Relaxed surfaces of CaAuSb (P63mc)

Miller indices refer to the conventional cell with roughly a = 4.7 Å, c = 8.0 Å. A slab's termination, or an adsorbate's site, needn't be the most stable one. Unless it was free, the lattice is the bulk crystal's, which may come from another functional.

A (10-12) slab (10 Au, 10 Ca and 10 Sb atoms), relaxed in r2SCAN with the first 8 atoms held:
30
Lattice="4.6518 0 0 0 11.3832 0 0 0 27.671" pbc="T T F"
Au 2.326 11.087 11.624
Sb 2.326 8.867 13.202
Au 0 3.494 13.521
Ca 2.326 5.653 13.783
Ca 0 11.345 13.783
Sb 2.326 2.225 14.15
Au 0 8.235 14.469
Sb 0 6.016 16.047
Sb 2.326 3.129 7.403
Ca 0 5.391 8.082
Sb 2.326 7.888 8.112
Ca 2.326 11.38 8.143
Au 0 9.273 8.439
Au 0 2.278 8.573
Sb 0 0.164 10.322
Au 2.326 6.263 10.348
Ca 2.326 2.83 10.728
Ca 0 8.295 11.11
Sb 0 5.114 11.345
Au 2.326 0.466 16.188
Ca 0 2.875 16.521
Ca 2.326 8.416 16.764
Sb 0 10.961 17.211
Au 2.326 5.059 17.261
Au 0 8.904 19.014
Au 0 1.949 19.221
Sb 2.326 3.321 19.439
Ca 0 5.763 19.429
Ca 2.326 11.204 19.431
Sb 2.326 7.999 20.083

A (10-12) slab (20 Au, 20 Ca and 20 Sb atoms), relaxed in r2SCAN with the first 24 atoms held:
60
Lattice="9.3036 0 0 0 11.3832 0 0 0 29.249" pbc="T T F"
Sb 2.326 8.867 11.934
Sb 6.978 8.867 11.934
Au 0 3.494 12.253
Au 4.652 3.494 12.253
Ca 2.326 5.653 12.516
Ca 6.978 5.653 12.516
Ca 0 11.345 12.516
Ca 4.652 11.345 12.516
Sb 2.326 2.225 12.882
Sb 6.978 2.225 12.882
Au 0 8.235 13.202
Au 4.652 8.235 13.202
Sb 0 6.016 14.78
Sb 4.652 6.016 14.78
Au 2.326 0.642 15.099
Au 6.978 0.642 15.099
Ca 0 2.802 15.361
Ca 4.652 2.802 15.361
Ca 2.326 8.493 15.361
Ca 6.978 8.493 15.361
Sb 0 10.757 15.728
Sb 4.652 10.757 15.728
Au 2.326 5.384 16.047
Au 6.978 5.384 16.047
Au 9.278 2.765 8.712
Sb 0.011 0.137 8.76
Sb 4.641 0.202 8.983
Au 2.342 5.992 9.626
Ca 4.518 8.537 9.745
Ca 0.124 8.55 9.749
Ca 6.608 2.486 9.77
Ca 2.716 2.587 9.763
Sb 4.815 5.101 9.824
Sb 9.161 5.138 9.871
Au 6.972 6.811 9.927
Au 7.039 10.895 10.14
Au 2.265 10.957 10.193
Sb 2.327 3.136 17.645
Sb 6.977 3.141 17.627
Au 0.004 9.086 17.834
Au 4.648 9.088 17.835
Ca 0.009 5.514 18.339
Ca 4.643 5.512 18.343
Ca 2.325 11.301 18.308
Ca 6.979 11.336 18.251
Sb 2.326 7.912 18.563
Sb 6.978 7.926 18.555
Au 4.676 2.244 18.851
Au 9.28 2.247 18.85
Au 6.977 6.189 20.641
Au 2.328 6.194 20.661
Sb 0.261 0.359 20.842
Sb 4.391 0.356 20.842
Ca 4.678 8.451 20.844
Ca 9.278 8.452 20.841
Ca 2.327 3.008 21.028
Ca 6.978 3.038 20.983
Au 6.978 11.358 21.196
Sb -0.001 5.256 21.682
Sb 4.654 5.253 21.687

A (10-11) slab (16 Au, 16 Ca and 16 Sb atoms), relaxed in r2SCAN with the first 18 atoms held:
48
Lattice="9.2897 0 0 -2.3294 9.0073 0 0 0 29.4274" pbc="T T F"
Sb 7.385 1.91 12.545
Sb 6.22 6.413 12.545
Ca 4.612 3.595 12.913
Ca 3.447 8.099 12.913
Sb 2.74 0.709 13.145
Sb 1.575 5.212 13.145
Au 1.966 2.911 14.548
Au 0.801 7.414 14.548
Ca 8.092 4.495 14.714
Ca 6.927 8.999 14.714
Au 6.611 1.71 15.148
Au 5.446 6.213 15.148
Sb 5.056 3.71 16.146
Sb 3.891 8.214 16.146
Ca 3.447 0.891 16.515
Ca 2.282 5.395 16.515
Sb 0.411 2.509 16.747
Sb -0.754 7.012 16.747
Ca 3.108 0.624 8.146
Au 0.213 2.33 8.3
Sb -0.916 4.696 8.58
Au 1.043 6.428 8.69
Sb -2.003 8.739 8.817
Ca 6.862 1.828 9.447
Sb 3.926 3.341 9.379
Ca 5.653 6.083 9.397
Sb 3.054 7.943 9.477
Au 4.253 1.057 10.94
Au 2.977 5.442 10.862
Ca 1.126 2.689 11.088
Ca -0.144 7.23 11.213
Au 7.701 4.383 11.292
Au 6.436 8.899 11.405
Au -0.66 4.642 18.053
Au 0.505 0.109 18.239
Ca 6.926 1.844 18.259
Ca 5.752 6.267 18.36
Au 3.985 3.384 18.58
Au 2.983 7.828 18.644
Ca 1.199 2.803 19.921
Ca 0.142 7.042 19.889
Sb 3.83 0.934 19.967
Sb 2.99 5.503 20.085
Sb 7.782 4.186 20.626
Au 6.345 0.553 20.79
Sb 8.94 0.193 20.907
Au 6.811 6.601 21.132
Ca 4.981 3.499 21.398

A (11-24) slab (14 Au, 14 Ca and 14 Sb atoms), relaxed in r2SCAN with the first 18 atoms held:
42
Lattice="8.0572 0 0 0 12.297 0 0 0 24.4868" pbc="T T F"
Sb 2.686 0.31 10.552
Sb 5.371 6.459 10.552
Ca 4.029 3.484 10.667
Ca 4.029 9.632 10.667
Au 5.371 0.605 10.893
Au 2.686 6.754 10.893
Sb 1.343 4.699 12.073
Sb 6.714 10.848 12.073
Ca 0 1.724 12.188
Ca 0 7.873 12.188
Au 6.714 4.994 12.414
Au 1.343 11.143 12.414
Sb 5.371 2.939 13.594
Sb 2.686 9.088 13.594
Ca 4.029 6.113 13.709
Ca 4.029 12.261 13.709
Au 2.686 3.234 13.935
Au 5.371 9.383 13.935
Sb 2.648 3.849 7.156
Sb 5.409 9.997 7.156
Ca 4.233 0.688 7.803
Ca 3.824 6.837 7.803
Au 5.151 3.681 7.986
Au 2.906 9.83 7.986
Sb 6.925 1.963 9.006
Sb 1.132 8.111 9.006
Au 1.599 2.266 9.065
Ca 0.12 5.03 9.083
Au 6.458 8.415 9.065
Ca 7.937 11.178 9.083
Ca 0.069 4.504 15.213
Ca 7.988 10.652 15.213
Sb 1.163 1.362 15.315
Sb 6.894 7.511 15.315
Au 6.487 1.388 15.483
Au 1.571 7.536 15.483
Au 5.089 5.966 16.502
Au 2.968 12.114 16.502
Ca 3.942 2.75 16.629
Ca 4.115 8.899 16.629
Sb 2.558 5.65 17.137
Sb 5.499 11.799 17.137

A (0001) slab (8 Au, 8 Ca and 8 Sb atoms), relaxed in r2SCAN with the first 10 atoms held:
24
Lattice="4.6518 0 0 0 8.0572 0 0 0 31.1023" pbc="T T F"
Sb 2.326 1.343 13.389
Sb 0 5.371 13.389
Au 0 2.686 13.84
Au 2.326 6.714 13.84
Ca 0 0 15.551
Ca 2.326 4.029 15.551
Sb 0 2.686 17.41
Sb 2.326 6.714 17.41
Au 2.326 1.343 17.861
Au 0 5.371 17.861
Ca 0 0.078 7.954
Sb 2.326 6.639 9.193
Sb 0 2.725 9.305
Au 0 5.388 9.705
Au 2.326 1.296 9.773
Ca 2.326 3.994 11.377
Ca 0 0.021 11.523
Ca 2.326 4.038 19.555
Ca 0 8.042 19.661
Au 0 2.727 21.431
Sb 2.326 1.301 21.607
Au 2.326 6.682 21.571
Sb 0 5.436 21.961
Ca 2.326 3.886 23.171
